Relaxed structures: Fm-3m SnF3(100) on P42/mnm GeO2(100)

2 cells of SnF3(100) on 6 of GeO2(100), with [010] along [001]; the film is strained by +1.3% and −0.7% in the plane and +0.1% along its normal. The learned potential PET-MAD placed the film on the substrate, for up to three pairs of terminations. DFT then relaxed up to 6 Å on each side of the interface, with the rest of the substrate held and the rest of the film rigid, and the same atoms of each slab alone.

The interface (60 F, 48 Ge, 96 O and 20 Sn atoms), relaxed in r2SCAN+rVV10:
224
Lattice="8.6258 0 0 0 8.7991 0 0 0 51.2" pbc="T T F"
O 2.874 1.603 6.543
O 5.75 1.603 6.543
O 8.625 1.603 6.543
O 2.874 6.002 6.543
O 5.75 6.002 6.543
O 8.625 6.002 6.543
Ge 1.437 2.125 7.515
Ge 4.312 2.125 7.515
Ge 7.187 2.125 7.515
Ge 1.437 6.524 7.515
Ge 4.312 6.524 7.515
Ge 7.187 6.524 7.515
O 0 3.203 8.286
O 2.876 3.203 8.286
O 5.751 3.203 8.286
O 0 7.603 8.286
O 2.876 7.603 8.286
O 5.751 7.603 8.286
O 1.438 0.923 8.9
O 4.313 0.923 8.9
O 7.188 0.923 8.9
O 1.438 5.323 8.9
O 4.313 5.323 8.9
O 7.188 5.323 8.9
Ge 0 0.002 9.713
Ge 2.875 0.002 9.713
Ge 5.751 0.002 9.713
Ge 0 4.402 9.713
Ge 2.875 4.402 9.713
Ge 5.751 4.402 9.713
O 1.438 3.545 10.558
O 4.313 3.545 10.558
O 7.189 3.545 10.558
O 1.438 7.944 10.558
O 4.313 7.944 10.558
O 7.189 7.944 10.558
O 0 1.345 11.065
O 2.875 1.345 11.065
O 5.751 1.345 11.065
O 0 5.744 11.065
O 2.875 5.744 11.065
O 5.751 5.744 11.065
Ge 1.438 2.2 11.916
Ge 4.313 2.2 11.916
Ge 7.188 2.2 11.916
Ge 1.438 6.599 11.916
Ge 4.313 6.599 11.916
Ge 7.188 6.599 11.916
O 0 3.055 12.772
O 2.875 3.055 12.772
O 5.751 3.055 12.772
O 0 7.455 12.772
O 2.875 7.455 12.772
O 5.751 7.455 12.772
O 1.438 0.856 13.26
O 4.313 0.856 13.26
O 7.188 0.856 13.26
O 1.438 5.255 13.26
O 4.313 5.255 13.26
O 7.188 5.255 13.26
Ge 0 0 14.116
Ge 2.875 0 14.116
Ge 5.751 0 14.116
Ge 0 4.4 14.116
Ge 2.875 4.4 14.116
Ge 5.751 4.4 14.116
O 1.438 3.544 14.972
O 4.313 3.544 14.972
O 7.188 3.544 14.972
O 1.438 7.943 14.972
O 4.313 7.943 14.972
O 7.188 7.943 14.972
O 0 1.344 15.46
O 2.875 1.344 15.46
O 5.751 1.344 15.46
O 0 5.744 15.46
O 2.875 5.744 15.46
O 5.751 5.744 15.46
Ge 1.438 2.2 16.316
Ge 4.313 2.2 16.316
Ge 7.188 2.2 16.316
Ge 1.438 6.599 16.316
Ge 4.313 6.599 16.316
Ge 7.188 6.599 16.316
O 0 3.055 17.172
O 2.875 3.055 17.172
O 5.751 3.055 17.172
O 0 7.455 17.172
O 2.875 7.455 17.172
O 5.751 7.455 17.172
O 1.438 0.856 17.66
O 4.313 0.856 17.66
O 7.188 0.856 17.66
O 1.438 5.255 17.66
O 4.313 5.255 17.66
O 7.188 5.255 17.66
Ge 0 0 18.516
Ge 2.875 0 18.516
Ge 5.751 0 18.516
Ge 0 4.4 18.516
Ge 2.875 4.4 18.516
Ge 5.751 4.4 18.516
O 1.438 3.538 19.364
O 7.189 3.543 19.366
O 4.31 3.551 19.375
O 1.438 7.95 19.374
O 4.314 7.935 19.362
O 7.187 7.939 19.364
O 2.888 1.343 19.863
O 8.619 1.333 19.873
O 5.746 1.351 19.865
O 2.865 5.739 19.866
O 5.761 5.735 19.872
O 0.004 5.752 19.864
Ge 1.442 2.175 20.695
Ge 4.327 2.215 20.731
Ge 7.169 2.209 20.72
Ge 1.426 6.613 20.73
Ge 4.31 6.575 20.694
Ge 7.208 6.609 20.723
O 0.006 3.075 21.536
O 2.864 3.099 21.523
O 2.888 7.496 21.524
O 5.743 7.475 21.537
O 5.751 3.134 21.56
O 0.004 7.534 21.56
O 1.481 0.956 22.119
O 4.331 0.985 22.136
O 7.163 0.963 22.107
O 1.422 5.387 22.141
O 4.275 5.357 22.115
O 7.217 5.359 22.107
Ge 2.858 4.309 22.885
Ge 8.609 4.292 22.881
Ge 2.898 8.708 22.886
Ge 5.771 8.694 22.88
Ge 0.011 0.036 22.961
Ge 5.742 4.435 22.961
O 4.285 3.717 23.841
O 1.468 8.107 23.834
O 1.426 3.796 23.876
O 7.181 3.76 23.869
O 4.33 8.196 23.875
O 7.197 8.163 23.867
F 0.036 1.557 24.231
F 5.718 5.956 24.23
F 2.57 1.713 25.459
F 3.209 6.146 25.502
Sn 5.298 2.241 25.882
Sn 0.527 6.636 25.879
Sn 0.735 1.97 26.077
Sn 5.062 6.381 26.086
F 0.682 3.883 26.411
F 5.324 4.358 26.354
F 5.13 8.297 26.396
F 0.455 8.748 26.364
F 7.417 2.037 26.604
F 7.008 6.438 26.6
F 1.377 1.807 27.944
F 4.436 6.232 27.959
F 5.011 2.26 28.062
F 0.848 6.667 28.059
F 5.331 0.339 30.089
F 3.134 2.051 30.075
Sn 0.777 2.304 30.081
Sn 5.09 2.303 30.082
F 7.045 2.556 30.097
F 4.849 4.266 30.078
F 1.018 4.739 30.089
F 7.447 6.451 30.075
Sn 0.778 6.703 30.082
Sn 5.09 6.703 30.081
F 2.733 6.956 30.097
F 0.536 8.666 30.078
F 5.083 2.308 32.071
F 0.771 6.708 32.071
F 0.786 2.301 32.439
F 5.099 6.701 32.439
F 1.018 0.339 34.435
F 7.447 2.051 34.422
Sn 0.778 2.303 34.429
Sn 5.09 2.304 34.427
F 2.733 2.556 34.443
F 0.536 4.266 34.424
F 5.331 4.739 34.435
F 3.134 6.451 34.422
Sn 0.777 6.703 34.427
Sn 5.09 6.703 34.429
F 7.045 6.956 34.443
F 4.849 8.666 34.424
F 0.771 2.308 36.417
F 5.083 6.708 36.417
F 5.099 2.301 36.786
F 0.786 6.701 36.786
F 5.331 0.339 38.781
F 3.134 2.051 38.768
Sn 0.777 2.304 38.773
Sn 5.09 2.303 38.775
F 7.045 2.556 38.79
F 4.849 4.266 38.771
F 1.018 4.739 38.781
F 7.447 6.451 38.768
Sn 0.778 6.703 38.775
Sn 5.09 6.703 38.773
F 2.733 6.956 38.79
F 0.536 8.666 38.771
F 5.087 2.327 40.807
F 0.774 6.726 40.807
F 1.472 2.8 40.875
F 5.785 7.199 40.875
F 7.724 2.549 42.231
F 3.411 6.948 42.231
F 1.088 0.556 42.449
F 5.401 4.955 42.449
Sn 1.047 2.54 42.799
Sn 5.36 6.94 42.799
F 5.338 0.157 42.881
Sn 5.449 2.55 42.94
F 1.025 4.556 42.881
Sn 1.137 6.95 42.94
F 3.036 2.533 43.061
F 7.349 6.933 43.061
F 0.555 2.316 44.629
F 4.868 6.715 44.629

The strained slab of Fm-3m SnF3(100) alone (60 F and 20 Sn atoms), relaxed in r2SCAN+rVV10:
80
Lattice="8.6258 0 0 0 8.7991 0 0 0 33.6" pbc="T T F"
F 5.337 6.842 6.631
F 0.624 1.195 6.764
F 0.666 4.057 7.712
F 5.064 0.411 8.169
Sn 5.114 2.561 8.261
F 3.041 7.246 8.347
Sn 0.669 7.257 8.306
Sn 0.754 2.247 8.366
F 2.763 2.212 8.388
Sn 5.046 7.18 8.478
F 7.373 2.176 8.63
F 7.034 7.358 8.84
F 5.065 5.3 9.044
F 0.808 0.377 9.262
F 0.862 2.915 10.228
F 5.069 2.323 10.39
F 0.806 6.674 10.393
F 4.771 7.677 10.366
F 5.33 0.36 12.427
F 3.132 2.072 12.413
Sn 0.776 2.324 12.419
Sn 5.089 2.324 12.421
F 7.044 2.577 12.435
F 4.848 4.286 12.416
F 1.017 4.759 12.427
F 7.445 6.471 12.413
Sn 0.776 6.723 12.421
Sn 5.089 6.724 12.419
F 2.731 6.976 12.435
F 0.535 8.686 12.416
F 5.082 2.329 14.409
F 0.769 6.729 14.409
F 0.785 2.322 14.777
F 5.098 6.721 14.777
F 1.017 0.36 16.773
F 7.445 2.072 16.76
Sn 0.776 2.324 16.767
Sn 5.089 2.324 16.765
F 2.731 2.577 16.782
F 0.535 4.286 16.762
F 5.33 4.759 16.773
F 3.132 6.471 16.76
Sn 0.776 6.724 16.765
Sn 5.089 6.723 16.767
F 7.044 6.976 16.782
F 4.848 8.686 16.762
F 0.769 2.329 18.755
F 5.082 6.729 18.755
F 5.098 2.322 19.124
F 0.785 6.721 19.124
F 5.33 0.36 21.12
F 3.132 2.072 21.106
Sn 0.776 2.324 21.112
Sn 5.089 2.324 21.113
F 7.044 2.577 21.128
F 4.848 4.286 21.109
F 1.017 4.759 21.12
F 7.445 6.471 21.106
Sn 0.776 6.723 21.113
Sn 5.089 6.724 21.112
F 2.731 6.976 21.128
F 0.535 8.686 21.109
F 5.085 2.347 23.145
F 0.773 6.747 23.145
F 1.471 2.82 23.213
F 5.784 7.22 23.213
F 7.722 2.569 24.569
F 3.409 6.969 24.569
F 1.087 0.576 24.788
F 5.4 4.976 24.788
Sn 1.046 2.561 25.137
Sn 5.359 6.96 25.137
F 5.337 0.177 25.22
F 1.024 4.577 25.22
Sn 5.448 2.571 25.279
Sn 1.135 6.97 25.279
F 3.035 2.554 25.399
F 7.348 6.953 25.399
F 0.554 2.336 26.968
F 4.867 6.736 26.968
